Relaxed surfaces of AsS2K7 (Ibam)

Miller indices refer to the conventional cell with roughly a = 14.9 Å, b = 22.2 Å, c = 7.5 Å. A slab's termination, or an adsorbate's site, needn't be the most stable one. Unless it was free, the lattice is the bulk crystal's, which may come from another functional.

A (231) slab (12 As, 84 K and 24 S atoms), relaxed in r2SCAN+rVV10 with the first 44 atoms held:
120
Lattice="13.9331 0 0 -4.1091 20.7002 0 0 0 28.5553" pbc="T T F"
K 11.463 0.805 12.111
K 4.52 12.821 12.143
K 3.435 18.063 12.081
K 8.439 16.263 12.173
K 9.318 3.292 12.994
K -0.47 6.575 12.994
K 0.718 1.373 13.093
K 4.473 4.782 13.241
K 8.486 8.243 13.202
K -1.434 11.704 13.164
K 6.432 18.593 13.202
K 1.283 20.459 13.227
K 3.467 9.789 13.318
K 2.321 15.113 13.312
K -2.31 16.85 13.27
K 7.655 13.194 13.411
As 8.515 0.244 14.213
As 12.434 3.686 14.242
S 11.505 8.884 14.166
S 1.616 12.271 14.211
S 0.57 17.467 14.191
S 7.384 5.402 14.282
S 2.413 7.075 14.344
S 10.578 13.944 14.273
As 5.528 15.661 14.313
As 9.447 19.103 14.343
S 3.459 1.879 14.364
S 6.457 10.462 14.389
K 10.307 6.153 15.144
K 1.708 4.233 15.243
K 0.562 9.558 15.237
K 6.339 2.497 15.285
K -0.444 14.564 15.314
K -1.363 19.588 15.328
K 11.53 0.753 15.353
K 5.463 7.643 15.392
K 9.476 11.103 15.353
K 3.31 17.974 15.462
K 4.499 12.772 15.561
K 8.644 16.054 15.562
K 9.523 3.084 16.383
K -0.491 6.526 16.412
K 6.499 18.542 16.445
K 0.594 1.284 16.474
K 5.285 15.818 7.981
K 1.758 12.411 8.103
K 5.322 12.105 8.28
K 11.46 0.829 8.467
K 8.743 16.339 8.549
K 3.031 18.413 8.468
K 10.49 5.941 8.83
K 0.501 9.155 8.774
K 9.595 11.05 8.791
K -0.783 14.786 8.756
K 6.43 2.567 8.909
K 1.546 4.25 8.889
K 5.512 7.596 8.906
K -1.652 19.812 8.924
S -1.316 11.674 9.673
As 2.438 15.221 9.697
S 9.515 3.099 9.846
S -0.474 6.5 9.837
As 6.312 18.616 9.79
S 0.448 1.415 9.909
As 3.496 10.067 9.938
S 8.586 8.147 9.983
As 7.593 13.508 9.988
S 1.243 20.386 10.03
S 4.5 4.743 10.052
S -2.617 16.88 10.096
K 8.32 0.411 10.797
K 12.492 3.798 10.886
K 11.529 8.836 10.949
K 9.518 19.242 10.875
K 7.475 5.394 11.026
K 10.692 13.826 10.994
K 5.429 15.682 11.032
K 0.26 17.469 10.97
K 3.44 1.964 11.09
K 2.499 7.058 11.051
K 6.707 10.336 11.101
K 1.295 12.249 11.18
K 2.734 7.098 17.376
K 12.533 3.665 17.523
K 11.255 9.011 17.454
K 1.53 12.288 17.504
K 10.487 13.953 17.529
K 0.589 17.382 17.465
K 3.769 1.877 17.585
K 7.27 5.521 17.562
K 6.433 10.511 17.607
K 8.444 0.104 17.68
K 5.47 15.548 17.669
K 9.642 18.935 17.759
S 6.646 2.466 18.459
S -0.471 14.603 18.503
S -1.323 19.661 18.526
As 10.369 5.838 18.568
As 0.533 9.28 18.617
S 9.376 11.199 18.573
S 3.581 17.932 18.646
S 4.503 12.846 18.718
S 8.447 16.247 18.709
As 11.65 0.73 18.765
As 1.591 4.126 18.858
S 5.345 7.673 18.882
K -1.483 11.75 19.649
K -2.401 16.78 19.646
K 1.572 20.235 19.631
K 7.472 13.406 19.725
K 2.483 15.096 19.666
K 4.812 4.561 19.799
K 8.367 8.296 19.765
K 3.528 10.191 19.781
K 9.219 3.007 20.006
K 0.998 0.934 20.087
K 6.502 18.518 20.088
K -1.293 7.241 20.275
K 2.27 6.936 20.452
K 12.677 3.529 20.575

A (211) slab (8 As, 56 K and 16 S atoms), relaxed in r2SCAN+rVV10 with the first 28 atoms held:
80
Lattice="13.9331 0 0 1.9081 17.3431 0 0 0 25.3568" pbc="T T F"
K 9.413 14.432 10.936
K 12.477 10.043 11.01
K 6.278 15.736 11.146
K 1.56 2.55 11.395
K 9.48 11.222 11.395
K 12.682 6.707 11.644
As 6.465 12.417 11.757
S 3.355 16.686 11.782
S 12.474 3.587 11.91
As 9.566 7.995 11.877
K 3.342 13.456 12.114
K 12.469 0.454 12.266
K 6.359 9.057 12.294
K 9.484 4.734 12.443
K 6.579 2.86 12.914
K 3.594 7.14 13.091
K 11.612 15.879 13.063
K 14.629 11.481 13.243
S 3.589 4.007 13.447
As 8.405 16.942 13.48
S 14.616 8.251 13.575
As 11.506 12.52 13.6
K 3.381 0.887 13.713
K 0.57 5.044 13.962
K 8.491 13.715 13.962
K 11.693 9.201 14.211
K 5.494 14.894 14.347
K 8.558 10.505 14.421
K 11.133 9.298 6.803
K 10.688 15.359 7.621
K 2.695 6.484 7.823
K 13.849 11.002 7.76
K 5.781 2.268 7.907
K 7.463 13.499 8.077
As 10.458 12.064 8.353
As 13.463 7.627 8.451
S 7.739 16.486 8.482
S 2.825 3.267 8.571
K 2.892 0.251 8.713
K 13.928 4.378 8.739
K 10.593 6.293 9.191
K 7.877 9.971 9.163
K 10.566 2.227 9.735
K 4.248 10.977 9.711
K 15.312 15.242 9.727
K 7.289 6.526 9.903
S 7.786 3.588 9.989
S 4.601 7.854 10.016
S 12.444 16.498 10.074
S 1.389 12.038 10.202
K 7.651 0.519 10.515
K 12.594 13.41 10.495
K 4.594 4.658 10.559
K 1.713 8.815 10.557
K 11.469 2.935 14.798
K 8.412 7.074 14.842
K 2.325 16.122 14.8
K 5.377 11.527 14.862
S 2.65 12.898 15.154
S 5.527 8.439 15.282
S 13.37 17.083 15.341
S 8.277 4.006 15.368
K 8.774 1.068 15.454
K 5.497 5.367 15.622
K 2.659 9.694 15.63
K 13.723 13.96 15.646
K 5.47 1.3 16.166
K 10.094 14.966 16.194
K 2.135 3.216 16.618
K 13.171 7.343 16.644
S 13.238 4.327 16.786
S 10.232 8.451 16.875
As 4.508 17.309 16.905
As 7.514 12.873 17.003
K 10.508 11.438 17.28
K 10.282 5.326 17.45
K 13.369 1.11 17.534
K 4.122 13.934 17.597
K 7.283 9.578 17.736
K 6.838 15.638 18.554

A (120) slab (12 As, 84 K and 24 S atoms), relaxed in r2SCAN+rVV10 with the first 46 atoms held:
120
Lattice="7.4261 0 0 0 37.3599 0 0 0 28.9745" pbc="T T F"
As 0 9.996 11.951
K 1.857 12.663 12.251
K 5.57 12.663 12.251
K 1.857 31.343 12.251
K 5.57 31.343 12.251
As 0 15.33 12.552
K 3.713 15.303 12.571
S 3.713 33.94 12.761
K 1.777 18.087 12.999
K 5.649 18.087 12.999
K 1.777 36.511 13.189
K 5.649 36.511 13.189
S 3.713 1.726 13.273
S 0 20.564 13.485
K 1.857 22.998 13.59
K 5.57 22.998 13.59
K 1.857 4.391 13.688
K 5.57 4.391 13.688
S 3.713 6.908 14.09
As 0 25.808 14.083
K 3.713 25.781 14.103
K 1.857 28.626 14.27
K 5.57 28.626 14.27
K 1.857 9.363 14.704
K 5.57 9.363 14.704
K 0 12.208 14.872
As 3.713 12.181 14.892
S 0 31.081 14.885
K 1.857 33.598 15.286
K 5.57 33.598 15.286
K 1.857 14.991 15.384
K 5.57 14.991 15.384
S 3.713 17.425 15.489
S 0 36.262 15.701
K 1.936 1.478 15.785
K 5.49 1.478 15.785
K 1.936 19.901 15.976
K 5.49 19.901 15.976
S 0 4.049 16.214
K 0 22.686 16.403
As 3.713 22.659 16.423
K 1.857 6.646 16.723
K 5.57 6.646 16.723
K 1.857 25.326 16.723
K 5.57 25.326 16.723
As 3.713 27.993 17.023
K 5.517 0.094 7.37
K 1.301 0.948 7.382
K 3.983 10.691 7.578
K 4.925 19.561 7.82
As 3.782 2.516 8.244
K 1.942 5.197 8.433
S 7.095 21.508 8.402
K 5.413 5.295 8.456
K 1.552 23.911 8.526
K 5.492 24.084 8.454
S 7.37 26.564 8.776
S 3.547 7.846 8.957
K 0.571 8.929 9.003
K 1.721 29.06 9.159
K 5.654 29.091 9.156
K 0.067 12.677 9.518
As 3.686 13.224 9.494
K 1.91 16.066 9.603
K 5.586 15.926 9.721
S 7.423 31.535 9.81
K 1.735 34.008 9.967
K 5.694 34.001 10.131
As 7.416 36.815 10.175
S 3.787 18.355 10.468
K 3.621 37.218 10.451
K 1.722 20.812 10.597
K 1.733 2.433 10.829
K 5.761 2.362 10.774
S 7.414 4.939 11
K 5.482 21.038 10.958
S 3.619 23.639 11.026
K 3.772 10.205 11.129
K 1.737 26.189 11.268
K 5.623 26.168 11.28
K 5.513 7.321 11.525
K 1.869 7.265 11.672
S 3.703 28.761 11.659
S 0.01 9.227 17.315
K 1.844 30.724 17.303
K 5.627 30.667 17.45
K 1.976 11.8 17.706
K 5.516 11.821 17.695
K 7.368 27.784 17.845
S 0.094 14.349 17.948
K 5.657 16.95 18.017
S 3.726 33.05 17.974
K 1.98 35.556 18.145
K 5.378 35.627 18.2
K 1.991 17.176 18.377
K 0.092 0.77 18.524
S 7.352 19.634 18.506
As 3.723 1.174 18.8
K 5.445 3.987 18.843
K 1.978 3.981 19.008
S 3.716 6.454 19.164
K 5.553 22.063 19.253
K 1.803 21.922 19.371
As 0.027 24.764 19.481
K 3.646 25.312 19.457
K 1.992 8.929 19.816
K 5.485 8.898 19.818
K 3.142 29.06 19.972
S 0.166 30.143 20.017
S 3.769 11.424 20.199
K 2.161 14.077 20.449
K 5.647 13.904 20.521
K 5.726 32.693 20.519
K 1.771 32.792 20.542
S 4.044 16.48 20.573
As 7.357 35.473 20.73
K 6.214 18.428 21.154
K 7.156 27.298 21.397
K 5.622 0.535 21.605
K 2.412 37.04 21.592

A (120) slab (12 As, 84 K and 24 S atoms), relaxed in r2SCAN+rVV10 with the first 46 atoms held:
120
Lattice="7.4261 0 0 0 37.3599 0 0 0 28.9745" pbc="T T F"
As 0 9.996 11.951
K 1.857 12.663 12.251
K 5.57 12.663 12.251
K 1.857 31.343 12.251
K 5.57 31.343 12.251
As 0 15.33 12.552
K 3.713 15.303 12.571
S 3.713 33.94 12.761
K 1.777 18.087 12.999
K 5.649 18.087 12.999
K 1.777 36.511 13.189
K 5.649 36.511 13.189
S 3.713 1.726 13.273
S 0 20.564 13.485
K 1.857 22.998 13.59
K 5.57 22.998 13.59
K 1.857 4.391 13.688
K 5.57 4.391 13.688
S 3.713 6.908 14.09
As 0 25.808 14.083
K 3.713 25.781 14.103
K 1.857 28.626 14.27
K 5.57 28.626 14.27
K 1.857 9.363 14.704
K 5.57 9.363 14.704
K 0 12.208 14.872
As 3.713 12.181 14.892
S 0 31.081 14.885
K 1.857 33.598 15.286
K 5.57 33.598 15.286
K 1.857 14.991 15.384
K 5.57 14.991 15.384
S 3.713 17.425 15.489
S 0 36.262 15.701
K 1.936 1.478 15.785
K 5.49 1.478 15.785
K 1.936 19.901 15.976
K 5.49 19.901 15.976
S 0 4.049 16.214
K 0 22.686 16.403
As 3.713 22.659 16.423
K 1.857 6.646 16.723
K 5.57 6.646 16.723
K 1.857 25.326 16.723
K 5.57 25.326 16.723
As 3.713 27.993 17.023
K 5.531 0.114 7.366
K 1.336 0.887 7.371
K 3.953 10.685 7.573
K 4.926 19.558 7.82
As 3.773 2.516 8.25
K 1.933 5.184 8.418
K 5.405 5.285 8.448
S 7.095 21.507 8.403
K 1.552 23.911 8.525
K 5.492 24.084 8.453
S 7.37 26.561 8.777
S 3.541 7.846 8.956
K 0.531 8.86 9.014
K 1.722 29.062 9.157
K 5.652 29.093 9.154
K 0.065 12.65 9.509
As 3.688 13.225 9.495
K 1.91 16.062 9.601
K 5.59 15.923 9.72
S 7.423 31.527 9.814
K 1.733 34.008 9.962
K 5.692 34.001 10.116
As 7.417 36.815 10.179
S 3.787 18.35 10.469
K 3.627 37.214 10.452
K 1.722 20.81 10.596
K 1.725 2.431 10.825
K 5.76 2.364 10.772
S 7.411 4.951 10.992
K 5.481 21.037 10.957
S 3.619 23.638 11.029
K 3.762 10.2 11.119
K 1.738 26.191 11.266
K 5.622 26.169 11.278
K 5.504 7.316 11.528
K 1.873 7.259 11.674
S 3.703 28.751 11.664
S 0.01 9.238 17.311
K 1.84 30.73 17.301
K 5.635 30.673 17.446
K 1.975 11.798 17.708
K 5.517 11.819 17.696
S 0.094 14.351 17.946
K 7.377 27.789 17.856
K 5.658 16.952 18.017
S 3.729 33.038 17.983
K 1.988 35.558 18.15
K 5.379 35.624 18.202
K 1.991 17.178 18.378
K 0.086 0.775 18.523
S 7.352 19.638 18.505
As 3.723 1.174 18.796
K 5.447 3.988 18.858
K 1.98 3.981 19.013
S 3.716 6.462 19.16
K 5.549 22.066 19.255
K 1.803 21.927 19.374
As 0.025 24.764 19.48
K 3.648 25.339 19.465
K 1.991 8.927 19.818
K 5.487 8.896 19.821
K 3.182 29.129 19.961
S 0.172 30.143 20.018
S 3.769 11.428 20.197
K 2.161 14.078 20.45
K 5.647 13.905 20.521
K 5.734 32.704 20.526
S 4.044 16.482 20.572
K 1.78 32.805 20.557
As 7.366 35.473 20.725
K 6.213 18.43 21.154
K 7.186 27.304 21.401
K 5.608 0.515 21.608
K 2.377 37.102 21.603

A (231) slab (20 As, 140 K and 40 S atoms), relaxed in r2SCAN+rVV10 with the first 78 atoms held:
200
Lattice="13.9331 0 0 -4.1091 20.7002 0 0 0 37.1578" pbc="T T F"
S 2.413 7.075 14.344
As 5.528 15.661 14.313
As 9.447 19.103 14.343
S 3.459 1.879 14.364
S 6.457 10.462 14.389
K 10.307 6.153 15.144
K 1.708 4.233 15.243
K 0.562 9.558 15.237
K 6.339 2.497 15.285
K -0.444 14.564 15.314
K -1.363 19.588 15.328
K 11.53 0.753 15.353
K 5.463 7.643 15.392
K 9.476 11.103 15.353
K 3.31 17.974 15.462
K 4.499 12.772 15.561
K 8.644 16.054 15.562
K 9.523 3.084 16.383
K -0.491 6.526 16.412
K 6.499 18.542 16.445
K 0.594 1.284 16.474
K 11.297 9.013 17.295
K 1.509 12.296 17.296
K 2.697 7.094 17.394
K 12.52 3.614 17.504
K 7.371 5.48 17.528
K 6.452 10.503 17.542
K 10.465 13.964 17.504
K 0.545 17.425 17.465
K 8.409 0.134 17.613
K 3.778 1.871 17.571
K 5.446 15.51 17.619
K 9.634 18.914 17.712
S 6.658 2.488 18.493
As 10.494 5.965 18.514
As 0.48 9.407 18.543
S -0.449 14.605 18.467
S 3.594 17.992 18.512
As 11.616 0.681 18.615
As 1.602 4.123 18.644
S 9.363 11.123 18.584
S 4.392 12.796 18.646
S -1.376 19.665 18.574
S 5.438 7.6 18.665
S 8.436 16.183 18.691
K -1.647 11.874 19.446
K 3.687 9.954 19.545
K 2.541 15.279 19.538
K 4.725 4.609 19.63
K 8.318 8.217 19.587
K 1.535 20.285 19.615
K -0.424 6.474 19.654
K 7.442 13.364 19.693
K -2.478 16.824 19.654
K 9.398 2.994 19.764
K 0.799 1.075 19.863
K 6.478 18.493 19.862
K 12.587 3.563 20.746
K 11.502 8.804 20.684
K 1.488 12.246 20.713
K 2.573 7.005 20.775
K -0.657 14.734 21.596
K 3.488 18.017 21.597
K 4.676 12.815 21.695
K 6.633 2.445 21.766
K 0.566 9.335 21.805
K 9.35 11.201 21.829
K 8.431 16.224 21.844
K -1.489 19.685 21.805
K 11.534 0.53 21.921
K 10.388 5.855 21.914
K 5.757 7.592 21.872
K 1.789 3.935 22.013
S 9.683 3.013 22.813
S 8.637 8.209 22.794
As -1.46 11.686 22.815
As 2.459 15.128 22.844
S 1.53 20.326 22.768
K 5.835 11.447 7.84
K 2.02 12.47 7.956
K 5.291 15.544 7.955
K 11.495 0.83 8.383
K 8.718 16.393 8.422
K 3.092 18.348 8.398
K 0.49 9.169 8.649
K 9.659 10.986 8.73
K 1.566 4.24 8.831
K 10.492 5.925 8.781
K 5.522 7.464 8.845
K -0.775 14.714 8.754
K 6.433 2.525 8.879
K -1.643 19.776 8.888
As 3.554 10.025 9.699
S -1.36 11.611 9.661
As 7.523 13.459 9.742
As 2.425 15.226 9.683
As 6.341 18.627 9.682
S 0.473 1.413 9.832
S 9.527 3.093 9.806
S -0.46 6.51 9.757
S 8.555 8.143 9.909
S 4.507 4.712 10.02
S 1.257 20.331 9.997
S -2.66 16.828 10.069
K 8.327 0.388 10.728
K 12.521 3.81 10.839
K 11.527 8.787 10.924
K 10.62 13.75 10.895
K 0.229 17.421 10.936
K 9.512 19.261 10.854
K 7.479 5.369 11.012
K 2.504 7.078 10.997
K 5.495 15.807 11.046
K 3.459 1.935 11.069
K 6.705 10.299 11.133
K 1.236 12.172 11.121
K 4.47 12.876 11.117
K 11.38 0.906 12.002
K 8.624 16.196 12.042
K 3.325 18.13 11.993
K -0.448 6.561 12.912
K 0.712 1.375 13.002
K 9.291 3.306 12.953
K -1.48 11.665 13.111
K 6.465 18.569 13.091
K 4.452 4.804 13.197
K 8.489 8.219 13.168
K 3.498 9.864 13.22
K 2.409 15.031 13.243
K 1.259 20.462 13.211
K 7.519 13.184 13.306
K -2.293 16.842 13.259
S 11.512 8.868 14.141
S 0.602 17.425 14.141
As 8.527 0.218 14.155
As 12.437 3.677 14.209
S 1.528 12.256 14.171
S 10.525 13.932 14.174
S 7.379 5.389 14.289
S 4.717 4.699 22.869
As -0.341 6.411 22.949
S 0.584 1.22 23.017
As 3.569 9.87 23.003
S 7.385 13.364 23.017
S -2.538 16.856 22.984
S 6.459 18.532 22.987
K 8.598 0.224 23.937
K 6.728 10.326 23.947
K 10.28 13.946 23.899
K 5.578 15.757 23.915
K 0.468 17.604 23.852
K 3.607 1.869 23.99
K 7.644 5.285 23.961
K 9.467 19.123 24.047
K 1.522 12.219 24.067
K 12.544 3.527 24.245
K 2.805 6.782 24.205
K 11.384 8.713 24.155
K -0.637 14.592 25.116
K 0.716 9.182 25.156
K 4.662 12.659 25.165
K 3.517 17.913 26.041
K 6.751 18.616 26.037
K 1.282 20.49 26.025
K 4.617 4.719 26.146
K 8.637 8.153 26.089
K 2.492 14.981 26.112
K 0.569 1.301 26.234
K 9.592 3.01 26.161
K 7.758 13.368 26.222
K -0.426 6.278 26.319
K -1.526 11.527 26.304
K -2.633 17.038 26.263
K 3.769 9.7 26.43
S 7.589 5.376 27.138
S 10.647 13.96 27.089
S 3.54 1.945 27.249
S 6.73 10.458 27.161
S 11.623 8.675 27.326
S 12.556 3.579 27.401
S 2.568 6.995 27.352
As 0.464 17.329 27.416
As 8.542 0.063 27.459
As 1.646 12.161 27.475
As 5.562 15.562 27.475
S 9.347 19.178 27.496
K 6.574 2.624 28.313
K 10.53 5.848 28.327
K 5.663 7.563 28.278
K 9.63 11.012 28.27
K 1.604 4.164 28.377
K 8.762 16.074 28.403
K -1.672 19.802 28.428
K 11.606 0.919 28.509
K -0.731 14.395 28.736
K 0.601 9.258 28.774
K 4.895 12.441 28.759
K 2.695 15.244 29.203
K 5.967 18.319 29.202
K 2.152 19.342 29.317

A (211) slab (12 As, 84 K and 24 S atoms), relaxed in r2SCAN+rVV10 with the first 56 atoms held:
120
Lattice="13.9331 0 0 1.9081 17.3431 0 0 0 30.4907" pbc="T T F"
As 6.465 12.417 11.757
S 3.355 16.686 11.782
S 12.474 3.587 11.91
As 9.566 7.995 11.877
K 3.342 13.456 12.114
K 12.469 0.454 12.266
K 6.359 9.057 12.294
K 9.484 4.734 12.443
K 6.579 2.86 12.914
K 3.594 7.14 13.091
K 11.612 15.879 13.063
K 14.629 11.481 13.243
S 3.589 4.007 13.447
As 8.405 16.942 13.48
S 14.616 8.251 13.575
As 11.506 12.52 13.6
K 3.381 0.887 13.713
K 0.57 5.044 13.962
K 8.491 13.715 13.962
K 11.693 9.201 14.211
K 5.494 14.894 14.347
K 8.558 10.505 14.421
K 11.48 2.947 14.833
K 2.31 16.056 14.791
K 8.537 7.121 14.9
K 5.37 11.551 14.861
S 5.654 8.523 15.226
S 2.629 12.876 15.203
S 8.431 4.058 15.264
S 13.363 17.048 15.287
K 8.715 1.03 15.63
K 5.547 5.46 15.591
K 2.604 9.634 15.658
K 13.682 13.868 15.7
K 5.526 2.076 16.07
K 10.498 15.03 16.144
K 2.391 3.38 16.28
K 13.514 7.537 16.529
K 7.501 16.209 16.529
K 10.703 11.694 16.778
As 2.578 0.061 16.891
S 13.401 4.33 16.916
S 10.495 8.574 17.044
As 7.587 12.982 17.011
K 13.388 1.1 17.248
K 10.49 5.441 17.4
K 4.38 14.045 17.428
K 7.505 9.721 17.577
K 4.6 7.847 18.048
K 7.725 3.524 18.197
K 1.615 12.127 18.225
K 12.65 16.468 18.377
As 4.518 4.586 18.614
S 1.61 8.994 18.581
As 7.619 0.164 18.734
S 12.637 13.238 18.709
K 11.116 9.251 6.565
K 13.904 11.049 7.649
K 10.793 15.36 7.574
K 7.518 13.527 7.731
K 2.677 6.493 7.837
K 5.798 2.276 7.884
As 10.449 12.027 8.223
As 13.399 7.566 8.321
S 7.78 16.471 8.415
S 2.833 3.262 8.546
K 13.922 4.338 8.62
K 2.917 0.248 8.717
K 10.545 6.145 9.202
K 7.869 10.062 9.207
K 4.255 10.977 9.703
K 15.304 15.243 9.717
K 10.566 2.201 9.751
K 7.257 6.568 9.898
S 7.802 3.619 9.961
S 4.535 7.85 10.045
S 1.42 12.077 10.119
S 12.435 16.478 10.052
K 12.044 9.795 10.352
K 7.649 0.537 10.511
K 12.582 13.338 10.535
K 4.59 4.654 10.552
K 1.609 8.877 10.551
K 9.278 14.509 10.668
K 6.285 15.71 11.094
K 1.551 2.573 11.369
K 9.551 11.313 11.42
K 12.736 6.694 11.637
K 1.348 5.886 18.854
K 4.533 1.268 19.071
K 12.533 10.008 19.122
K 9.707 14.214 19.397
K 6.714 15.415 19.823
K 12.476 3.704 19.94
K 9.494 7.927 19.939
K 6.435 12.044 19.98
K 3.41 16.586 19.955
K 2.04 2.786 20.138
S 12.665 0.504 20.372
S 9.549 4.731 20.446
S 3.557 13.446 20.439
S 6.282 8.962 20.53
K 6.827 6.012 20.593
K 3.518 10.38 20.74
K 9.829 1.604 20.787
K 14.622 14.681 20.773
K 6.215 2.519 21.284
K 3.539 6.436 21.289
K 11.168 12.333 21.774
K 14.095 8.243 21.871
S 11.251 9.319 21.945
S 8.212 13.453 22.075
As 0.685 5.015 22.17
As 3.635 0.554 22.268
K 8.286 10.305 22.607
K 11.407 6.088 22.654
K 0.18 1.532 22.842
K 8.474 16.397 22.76
K 5.2 14.564 22.917
K 2.968 3.33 23.926
